Relaxed structures from a DFT study of randomly placed interstitial N atoms in Al (Fm-3m); 5.8 per 100 lattice sites

They can include metastable forms, forms that only their symmetry keeps from distorting, and reference structures, such as a clean host or a free molecule. Many lattices were held, and may come from another functional. Learned potentials proposed many of the starting structures, and made any amorphous part.

A periodic cell (208 Al and 12 N atoms), relaxed in PBEsol with the lattice free:
220
Lattice="4.0477 -10.1421 10.1479 4.0679 -8.1338 -12.2058 14.2112 6.0968 -0.0064" pbc="T T T"
Al 4.081 -8.139 -12.184
Al 6.094 -8.132 -10.189
Al 8.13 -6.12 -10.182
Al 12.17 -6.104 -10.194
Al 10.162 -4.061 -10.173
Al 18.311 -4.048 -10.184
Al 16.291 -2.01 -10.15
Al 14.291 -4.074 -10.103
Al 6.053 -10.131 -8.163
Al 8.075 -8.077 -8.171
Al 12.272 -8.028 -8.19
Al 18.258 -6.099 -8.17
Al 4.069 -8.112 -8.137
Al 6.082 -6.124 -8.132
Al 10.179 -6.055 -8.143
Al 14.228 -6.07 -8.099
Al 8.206 -4.124 -8.069
Al 12.205 -4.038 -8.119
Al 16.256 -4.028 -8.114
Al 14.224 -2.023 -8.097
Al 16.239 -0.005 -8.131
N 9.131 -11.16 -7.12
N 11.195 -9.129 -7.128
Al 6.124 -12.101 -6.195
Al 18.202 -8.159 -6.172
Al 10.221 -12.266 -6.067
Al 12.27 -10.221 -6.05
Al 6.071 -8.094 -6.122
Al 14.239 -8.114 -6.08
Al 10.099 -8.036 -6.071
Al 4.056 -6.091 -6.105
Al 8.102 -6.079 -6.097
Al 16.209 -6.074 -6.09
Al 12.192 -6.047 -6.113
Al 6.071 -4.081 -6.104
Al 10.173 -4.042 -6.113
Al 14.221 -4.043 -6.095
Al 18.249 -4.002 -6.117
Al 8.107 -2.069 -6.061
Al 12.185 -2.013 -6.107
Al 16.246 -2.01 -6.105
Al 14.216 0.006 -6.104
Al 8.047 -10.074 -6.046
N 19.307 -7.09 -5.09
Al 10.158 -14.232 -4.089
Al 12.191 -12.191 -4.088
Al 16.245 -12.179 -4.111
Al 18.243 -10.166 -4.082
Al 6.084 -10.117 -4.086
Al 14.217 -10.143 -4.067
Al 4.06 -8.088 -4.088
Al 8.114 -8.127 -4.07
Al 12.186 -8.133 -4.057
Al 16.212 -8.115 -4.067
Al 6.089 -6.101 -4.1
Al 10.153 -6.124 -4.112
Al 14.206 -6.072 -4.074
Al 4.055 -4.062 -4.126
Al 8.113 -4.07 -4.078
Al 12.188 -4.057 -4.127
Al 16.231 -4.04 -4.09
Al 6.093 -2.032 -4.092
Al 10.145 -2.034 -4.12
Al 14.223 -2.019 -4.076
Al 8.113 -0.019 -4.064
Al 12.181 0.001 -4.097
Al 16.246 0.014 -4.091
Al 14.209 2.017 -4.075
Al 8.15 -12.189 -4.038
Al 10.167 -10.161 -4.021
Al 20.372 -8.186 -4.009
Al 18.197 -6.021 -4.027
Al 10.101 -4.165 -2.173
Al 10.15 -16.267 -2.057
Al 8.129 -14.215 -2.056
Al 12.175 -14.213 -2.089
Al 16.182 -14.248 -2.117
Al 10.146 -12.202 -2.075
Al 14.191 -12.173 -2.064
Al 18.345 -12.082 -2.11
Al 8.126 -10.149 -2.052
Al 10.142 -8.165 -2.065
Al 6.077 -8.132 -2.094
Al 12.191 -6.155 -2.12
Al 4.048 -6.112 -2.063
Al 8.109 -6.114 -2.06
Al 1.989 -4.064 -2.055
Al 6.126 -4.137 -2.117
Al 14.254 -4.06 -2.066
Al 18.258 -4.052 -2.098
Al 3.963 -1.962 -2.134
Al 8.109 -2.014 -2.071
Al 12.232 -1.964 -2.12
Al 16.237 -2.023 -2.072
Al 6.092 0.037 -2.05
Al 10.146 0.041 -2.071
Al 14.239 0.019 -2.081
Al 12.197 2.047 -2.069
Al 6.087 -12.192 -2.035
Al 12.194 -10.149 -2.045
Al 16.234 -10.106 -2.046
Al 20.319 -10.135 -2.027
Al 14.221 -8.13 -2.047
Al 18.272 -8.106 -2.021
Al 16.23 -6.092 -2.043
Al 14.196 4.056 -2.027
N 11.133 -3.07 -1.078
N 5.055 -3.021 -1.056
N 17.253 -13.152 -1.043
Al 10.072 -14.306 -0.085
Al 12.223 -12.119 -0.073
Al 6.166 -10.237 -0.101
Al 12.199 -8.161 -0.06
Al 3.983 -8.073 -0.086
Al 10.08 -6.173 -0.096
Al 12.272 -0.035 -0.09
Al 10.118 2.09 -0.061
Al 8.104 -16.252 -0.009
Al 8.087 -12.203 -0.022
Al 16.173 -12.089 0.045
Al 10.163 -10.158 -0.029
Al 14.216 -10.13 -0.019
Al 18.272 -10.117 -0.015
Al 8.132 -8.13 -0.033
Al 16.242 -8.113 -0.021
Al 20.281 -8.137 -0.022
Al 6.073 -6.11 -0.038
Al 14.262 -6.118 -0.039
Al 18.257 -6.119 -0.006
Al 3.97 -4.112 0.015
Al 8.07 -4.079 -0.002
Al 12.324 -4.072 -0.048
Al 16.238 -4.068 -0.048
Al 1.998 -2.026 -0.015
Al 6.137 -1.951 0.035
Al 10.095 -1.963 0.013
Al 14.241 -2.032 -0.02
Al 4.043 0.039 -0.009
Al 8.094 0.013 -0.037
Al 16.233 -0.003 -0.039
Al 14.234 2.04 -0.022
Al 6.074 2.053 0.001
Al 12.211 4.098 0.001
N 11.151 -13.229 0.987
N 5.089 -9.156 0.961
N 11.147 -5.088 0.997
N 11.217 1.027 1.025
Al 8.065 -14.219 2.006
Al 6.061 -12.221 2.023
Al 14.216 -12.167 2.024
Al 12.177 -10.165 2.031
Al 8.129 -10.148 2.002
Al 16.24 -10.137 2.019
Al 10.089 -8.185 1.978
Al 14.238 -8.149 2.004
Al 18.251 -8.142 2.01
Al 4.055 -6.066 2.02
Al 8.057 -6.099 2.016
Al 12.334 -6.109 2.021
Al 16.256 -6.127 1.995
Al 2.025 -4.052 2.01
Al 6.086 -4.057 1.999
Al 14.242 -4.059 1.999
Al 4.022 -1.998 2.01
Al 8.13 -2.049 1.993
Al 16.204 -2.037 1.99
Al 6.08 0.048 1.995
Al 14.255 -0.001 1.991
Al 10.072 -12.149 2.071
Al 6.119 -8.063 2.074
Al 18.22 -4.122 2.057
Al 10.108 -3.992 2.109
Al 12.211 -2.007 2.067
Al 10.103 -0.046 2.077
Al 12.253 2.136 2.103
N 11.16 -7.104 3.073
Al 6.088 -2.007 3.902
Al 8.081 -12.171 4.036
Al 14.21 -10.156 4.041
Al 4.086 -8.094 4.031
Al 16.245 -8.136 4.039
Al 20.282 -8.113 4.033
Al 18.261 -6.13 4.05
Al 3.978 -4.122 4.018
Al 8.157 -4.097 4.046
Al 16.172 -4.136 3.98
Al 14.181 -2.033 4.044
Al 16.211 0.009 4.017
Al 10.131 -10.187 4.059
Al 6.099 -10.148 4.075
Al 12.214 -8.219 4.14
Al 8.098 -8.123 4.06
Al 6.073 -6.094 4.064
Al 14.243 -6.1 4.061
Al 12.167 -4.005 4.103
Al 10.185 -2.002 4.1
Al 12.183 0.019 4.086
Al 10.095 -6.036 4.173
N 17.201 -3.067 5.112
Al 6.057 -12.2 6.058
Al 8.115 -10.137 6.07
Al 6.104 -8.124 6.1
Al 10.137 -8.13 6.137
Al 14.204 -8.12 6.075
Al 4.082 -6.106 6.097
Al 8.126 -6.112 6.1
Al 12.179 -6.096 6.12
Al 16.232 -6.134 6.088
Al 10.164 -4.063 6.133
Al 14.166 -4.077 6.078
Al 12.165 -2.025 6.116
Al 18.333 -4.115 6.163
Al 16.136 -1.979 6.179
Al 6.078 -10.129 8.135
Al 8.093 -8.099 8.114
Al 12.157 -8.118 8.114
Al 10.139 -6.075 8.133
Al 14.204 -6.082 8.084
Al 4.059 -8.125 8.163
Al 16.238 -4.076 8.152

A periodic cell (208 Al and 12 N atoms), relaxed in PBEsol with the lattice free:
220
Lattice="4.0803 -8.1167 -12.1176 -12.2207 4.0932 -8.0949 8.1335 12.2017 -4.0662" pbc="T T T"
Al -4.088 2.063 -22.205
Al -2.13 4.05 -22.167
Al 0.056 6.195 -22.197
Al -4.141 0.086 -20.255
Al -8.113 -4.013 -20.193
Al -6.122 -2.018 -20.21
Al -2.04 2.092 -20.213
Al -4.076 4.118 -20.192
Al -0.022 4.092 -20.22
Al -2.04 6.142 -20.18
Al 2.02 6.123 -20.248
Al -0.01 8.153 -20.219
N -3.032 -0.995 -19.196
Al 3.909 1.977 -18.3
Al 1.993 4.094 -18.259
Al 6.164 4.169 -18.271
Al 4.003 6.084 -18.316
Al -6.111 -4.048 -18.195
Al -8.114 -2.022 -18.189
Al -6.113 0.031 -18.212
Al -0.024 2.049 -18.219
Al -4.079 2.093 -18.191
Al -2.05 4.117 -18.194
Al -4.076 6.138 -18.201
Al -0.026 6.132 -18.219
Al -2.054 8.164 -18.227
Al 1.977 8.164 -18.219
Al -0.013 10.162 -18.203
Al -2.071 12.189 -18.204
Al -4.133 -2.067 -18.126
Al -1.974 0.101 -18.116
N 5.124 2.949 -17.275
N 5.032 7.195 -17.216
Al -0.075 4.04 -16.25
Al 2.071 6.17 -16.263
Al -4.065 -4.035 -16.205
Al 0.014 -4.031 -16.209
Al -6.114 -2.033 -16.172
Al 2.032 -2.011 -16.18
Al -8.203 -0.079 -16.233
Al 0 0.014 -16.169
Al 4.065 -0.015 -16.171
Al 2.006 2.006 -16.19
Al -6.052 2.135 -16.227
Al -2.038 2.071 -16.155
Al -4.075 4.109 -16.172
Al 8.162 4.067 -16.178
Al -2.068 6.132 -16.186
Al -6.099 6.151 -16.189
Al -4.064 8.153 -16.22
Al -0.022 8.191 -16.199
Al -2.043 10.174 -16.191
Al 1.999 10.199 -16.201
Al -2.047 -1.998 -16.137
Al -4.053 0.024 -16.125
Al 4.088 4.068 -16.143
Al 6.138 6.106 -16.148
Al 3.962 8.235 -16.103
Al 6.161 1.978 -16.047
N -7.16 1.045 -15.173
N 1.026 5.089 -15.148
Al 0.051 -6.037 -14.185
Al -1.96 -3.993 -14.227
Al 2.069 -4.049 -14.186
Al 0.024 -2.03 -14.179
Al 4.095 -2.031 -14.152
Al 2.099 0.001 -14.151
Al -4.091 2.078 -14.159
Al 0.06 2.085 -14.166
Al -6.098 4.124 -14.166
Al 10.182 4.074 -14.15
Al -2.083 4.158 -14.17
Al -4.091 6.144 -14.164
Al -6.037 8.124 -14.24
Al -2.041 8.178 -14.177
Al -4.038 10.186 -14.189
Al -0.017 10.2 -14.166
Al -2.036 12.236 -14.184
Al -4.065 -1.967 -14.13
Al -6.066 -0.016 -14.078
Al -2.045 0.021 -14.127
Al 6.108 -0.025 -14.105
Al 4.106 2.023 -14.115
Al 8.154 2.038 -14.103
Al -8.185 2.157 -14.078
Al 2.125 4.007 -14.085
Al 6.115 4.068 -14.126
Al 8.083 6.047 -14.108
Al 4.08 6.126 -14.112
Al -0.073 6.197 -14.104
Al 6.067 8.124 -14.134
Al 1.993 8.177 -14.134
Al 3.994 10.148 -14.15
N -0.987 1.083 -12.946
Al 2.123 -6.136 -12.196
Al -0.015 -3.994 -12.172
Al 2.113 -2.049 -12.151
Al -4.044 8.138 -12.153
Al -2.041 10.18 -12.152
Al 1.998 10.194 -12.163
Al -4.001 12.154 -12.239
Al -0.012 12.217 -12.155
Al 4.119 -4.064 -12.133
Al -2.032 -2.015 -12.113
Al 6.113 -2.036 -12.119
Al 0.183 -0.126 -12.141
Al -8.154 0.031 -12.095
Al 4.119 0.01 -12.11
Al -4.109 0.055 -12.104
Al -10.123 2.017 -12.062
Al 6.133 2.042 -12.095
Al -6.11 2.065 -12.107
Al 2.114 2.053 -12.109
Al -2.201 2.22 -12.112
Al -8.118 4.102 -12.121
Al 4.092 4.092 -12.118
Al 8.153 4.067 -12.123
Al -4.119 4.161 -12.144
Al 0.002 4.151 -12.088
Al -6.133 6.115 -12.147
Al 2.045 6.128 -12.104
Al 6.097 6.105 -12.109
Al 10.167 6.082 -12.112
Al -2.047 6.157 -12.141
Al 4.053 8.148 -12.133
Al 8.113 8.102 -12.118
Al -0.019 8.167 -12.134
Al -6.042 10.237 -12.075
Al -2.013 14.253 -12.143
N 1.07 -5.065 -11.08
N -5.092 13.194 -11.138
Al 2.009 8.149 -10.156
Al -0.048 10.181 -10.172
Al 4.036 10.196 -10.175
Al 2.01 12.236 -10.171
Al -0.004 14.239 -10.152
Al -0.002 -2.028 -10.125
Al 4.108 -2.011 -10.12
Al -2.195 -0.133 -10.091
Al -6.132 0.029 -10.087
Al 2.099 0.038 -10.126
Al 6.125 0.024 -10.103
Al -8.138 2.059 -10.1
Al -4.124 2.056 -10.114
Al 4.124 2.064 -10.103
Al 0.178 2.224 -10.101
Al -10.179 4.096 -10.098
Al -6.132 4.091 -10.114
Al -2.042 4.15 -10.132
Al 6.113 4.082 -10.126
Al 2.105 4.16 -10.108
Al -8.157 6.118 -10.133
Al -4.075 6.123 -10.116
Al -0.021 6.146 -10.114
Al 4.077 6.125 -10.117
Al 8.145 6.082 -10.108
Al -6.111 8.146 -10.116
Al 6.081 8.13 -10.124
Al -2.053 8.157 -10.128
Al -4.078 10.148 -10.119
Al -2.028 12.211 -10.141
Al 2.132 -3.961 -10.032
N -1.013 1.055 -9.259
Al -6.049 6.042 -8.172
Al 1.949 10.253 -8.247
Al -0.03 12.217 -8.159
Al -2.062 -2.069 -8.101
Al 2.005 -1.999 -8.123
Al -4.126 0.024 -8.084
Al 0.026 -0.025 -8.092
Al 4.125 0.052 -8.093
Al -6.122 2.048 -8.1
Al -2.079 2.105 -8.088
Al 2.101 2.067 -8.096
Al -8.151 4.054 -8.103
Al -4.061 4.077 -8.115
Al -0.001 4.148 -8.088
Al 4.094 4.085 -8.144
Al -2.046 6.142 -8.095
Al 2.007 6.099 -8.113
Al 6.117 6.113 -8.147
Al -0.049 8.149 -8.116
Al 8.149 8.113 -8.107
Al -4.06 8.154 -8.115
Al 4.086 8.151 -8.138
Al -2.103 10.183 -8.139
Al 6.087 10.194 -8.147
Al 4.041 12.271 -8.129
N 2.969 9.23 -7.044
Al 3.99 6.143 -6.192
Al -0.088 -2.082 -6.135
Al -2.07 0.027 -6.081
Al 2.104 0.09 -6.131
Al 4.088 2.038 -6.066
Al -4.07 2.06 -6.094
Al -0.001 2.085 -6.073
Al -6.115 4.061 -6.088
Al -2.05 4.09 -6.101
Al 2.006 4.075 -6.075
Al -4.053 6.106 -6.082
Al -0.051 6.095 -6.076
Al -2.086 8.116 -6.082
Al 6.145 8.176 -6.135
Al 8.167 10.175 -6.091
Al 6.133 12.246 -6.114
Al 1.955 8.029 -6.014
Al 4.18 10.261 -6.045
N 1.016 -1.008 -5.065
N 5.084 5.118 -5.085
Al -6.114 2.089 -4.101
Al -2.034 2.06 -4.095
Al -0.028 4.077 -4.055
Al 6.092 10.24 -4.112
Al -0.058 0.087 -3.991
Al 2.022 2.064 -4.046
Al 4.009 4.015 -4.01
Al 1.998 6.058 -4.028
Al 4.023 8.156 -4.013
Al 0.02 2.055 -2.04
Al 2.019 4.043 -2.025

A periodic cell (208 Al and 12 N atoms), relaxed in PBEsol with the lattice free:
220
Lattice="-0.0106 8.1006 12.1993 -0.0041 -12.1441 8.1282 16.2859 -0.0029 -0.0124" pbc="T T T"
N 13.224 -1.045 1.062
Al 0.119 -2.106 1.975
Al 8.09 -2.063 2.038
Al 4.072 -2.036 2.016
Al 10.206 -0.07 1.985
Al 2.091 -0.009 2.027
Al 6.08 -0.012 2.006
Al 12.126 -2.122 2.12
Al 14.293 0.115 2.059
N 9.198 1.113 3.001
N 15.314 -1.079 3.078
Al 4.06 -4.047 4.036
Al 6.014 -2.11 3.998
Al 10.154 -6.08 4.06
Al 8.126 -4.114 4.074
Al 12.19 -4.071 4.066
Al 16.28 -4.098 4.053
Al 10.16 -2.07 4.103
Al 14.188 -2.118 4.147
Al 2.074 -2.026 4.064
Al 0.095 0.045 4.141
Al 4.042 0.01 4.085
Al 8.133 0.014 4.073
Al 2.058 2.03 4.077
Al 6.058 2.037 4.069
Al 14.291 2.019 4.075
Al 12.229 -0.009 4.154
Al 10.265 2.081 4.17
N 7.065 -1.072 5.137
Al 4.117 -6.124 6.023
Al 1.952 -3.988 6.025
Al 2.024 -8.135 6.124
Al 6.107 -8.08 6.108
Al 10.156 -8.062 6.072
Al 14.242 -8.074 6.071
Al 8.14 -6.08 6.087
Al 12.191 -6.063 6.074
Al 16.232 -6.073 6.082
Al 6.107 -4.097 6.102
Al 10.17 -4.067 6.106
Al 14.23 -4.055 6.092
Al 4.029 -1.993 6.116
Al 12.207 -2.033 6.13
Al 2.028 0.02 6.116
Al 10.195 -0.037 6.138
Al 14.266 -0.005 6.144
Al 0.017 2.025 6.116
Al 4.055 2.04 6.128
Al 8.125 1.991 6.139
Al 12.259 1.983 6.149
Al 2.039 4.03 6.109
Al 6.05 4.032 6.095
Al 10.285 3.957 6.066
Al 14.299 4.017 6.114
Al 8.191 -2.117 6.194
Al -0.006 -2.03 6.16
Al 6.011 0.059 6.193
N 3.015 -5.071 7.122
Al 12.225 -12.017 8.12
Al 6.078 -10.116 8.118
Al 10.151 -10.061 8.072
Al 14.261 -10.083 8.119
Al -0.001 -8.109 8.111
Al 4.064 -8.127 8.143
Al 8.117 -8.067 8.089
Al 12.19 -8.053 8.077
Al 6.116 -6.065 8.122
Al 10.145 -6.062 8.101
Al 14.235 -6.07 8.081
Al 8.13 -4.051 8.131
Al 12.196 -4.036 8.099
Al 16.244 -4.047 8.127
Al 2.024 -1.976 8.138
Al 14.24 -2.029 8.129
Al 12.217 -0.012 8.143
Al 2.036 2.034 8.144
Al 14.264 2.003 8.13
Al 0.026 3.997 8.134
Al 4.063 4.04 8.142
Al 12.252 4.011 8.15
Al 2.054 -10.144 8.156
Al 1.957 -6.162 8.209
Al 4.122 -3.985 8.182
Al 6.088 -2.013 8.172
Al 10.164 -2.034 8.154
Al 0.014 0.002 8.163
Al 4.054 0.023 8.163
Al 8.127 -0.014 8.201
Al 6.073 2.014 8.16
Al 10.187 1.955 8.173
Al 8.05 3.933 8.205
Al 8.042 -10.024 10.061
Al 14.344 -8.147 10.074
Al 10.134 -8.037 10.111
Al 8.09 -6.046 10.125
Al 12.126 -5.972 10.074
Al 6.093 -4.04 10.143
Al 10.133 -4.019 10.14
Al 14.262 -4.016 10.119
Al 4.068 -2 10.148
Al 12.196 -1.999 10.122
Al 2.034 0.023 10.148
Al 14.247 0.009 10.143
Al 12.25 6.027 10.101
Al 0.048 -10.098 10.165
Al 4.053 -10.125 10.163
Al 12.239 -10.097 10.154
Al 2.052 -8.119 10.183
Al 6.075 -8.084 10.157
Al 0.028 -6.065 10.164
Al 4.068 -6.077 10.173
Al 2.027 -4.038 10.189
Al 0.01 -2.023 10.156
Al 8.127 -2.004 10.165
Al 6.088 0.008 10.186
Al 10.163 -0.001 10.176
Al 0.016 2.005 10.159
Al 4.062 2.022 10.171
Al 8.118 2.01 10.204
Al 12.223 1.995 10.159
Al 2.069 4.034 10.15
Al 10.165 3.99 10.195
Al 14.257 3.999 10.163
Al 6.081 4.051 10.183
Al 0.111 5.993 10.201
Al 4.093 6.067 10.159
Al 8.083 6.06 10.18
N 13.206 -7.09 11.108
N 11.134 7.072 11.195
Al 10.129 -6.049 12.149
Al 8.101 -4.021 12.13
Al 12.134 -4.046 12.14
Al 2.049 -2.001 12.135
Al 6.084 -1.998 12.145
Al 14.335 -1.934 12.107
Al 4.058 0.025 12.149
Al 14.305 6.023 12.137
Al 12.195 -8.177 12.243
Al 0.035 -8.084 12.195
Al 4.062 -8.109 12.192
Al 8.088 -8.041 12.151
Al 2.049 -6.075 12.196
Al 6.079 -6.074 12.165
Al 14.307 -6.048 12.221
Al 0.043 -4.038 12.161
Al 4.063 -4.043 12.17
Al 10.135 -2.013 12.174
Al -0.006 0.029 12.168
Al 8.118 0.016 12.188
Al 12.193 0.04 12.175
Al 6.089 2.025 12.191
Al 10.159 2.016 12.2
Al 14.255 2.022 12.168
Al 2.044 2.056 12.157
Al 0.001 4.024 12.197
Al 4.065 4.039 12.191
Al 8.099 4.029 12.223
Al 12.197 3.97 12.192
Al 2.085 6.059 12.173
Al 6.074 6.061 12.185
Al 4.077 8.089 12.196
Al 10.061 5.985 12.273
N 13.242 -2.972 13.213
Al 4.083 -2.05 14.146
Al 8.188 -1.92 14.142
Al 1.938 0.115 14.114
Al 0.052 -6.096 14.194
Al 4.042 -6.114 14.209
Al 8.087 -6.05 14.161
Al 12.242 -6.101 14.212
Al 2.054 -4.08 14.199
Al 6.017 -4.109 14.164
Al 14.319 -4.105 14.24
Al 10.159 -4.013 14.198
Al 0.001 -1.989 14.197
Al 6.105 0.049 14.211
Al 10.16 0.045 14.219
Al 14.241 0.053 14.205
Al 8.105 2.036 14.219
Al 12.186 2.034 14.213
Al 16.258 2.033 14.203
Al 4.066 2.063 14.199
Al 2.041 4.044 14.203
Al 6.086 4.036 14.226
Al 10.147 4.002 14.236
Al 14.242 3.97 14.205
Al 12.14 -1.924 14.296
N 7.107 -3 15.204
N 2.986 -0.959 15.213
N 9.148 -7.156 15.251
Al 0.108 -3.972 16.144
Al 6.068 -6.103 16.244
Al 14.214 -6.144 16.196
Al 4.06 -4.074 16.235
Al 12.214 -4.032 16.249
Al 12.203 0.036 16.246
Al 16.235 0.036 16.25
Al 6.099 2.033 16.242
Al 14.232 2.026 16.245
Al 2.002 2.066 16.209
Al 2.088 -6.096 16.251
Al 10.241 -6.022 16.261
Al 8.173 -4.089 16.283
Al 1.972 -2.052 16.344
Al 10.179 -1.977 16.258
Al 14.247 -1.968 16.29
Al 6.045 -1.95 16.321
Al 8.133 0.049 16.253
Al 4.129 0.058 16.297
N 15.347 -5.061 17.216
Al 10.095 -3.97 18.22
Al 2.079 -4.063 18.291
Al 6.075 -4.027 18.31
Al 14.239 -3.992 18.291
Al 4.048 -2.044 18.32
Al 8.103 -2.001 18.297
Al 12.199 -1.96 18.286
Al 16.267 -1.983 18.288
Al 0.065 -4.028 20.312
Al 8.062 -4.034 20.292
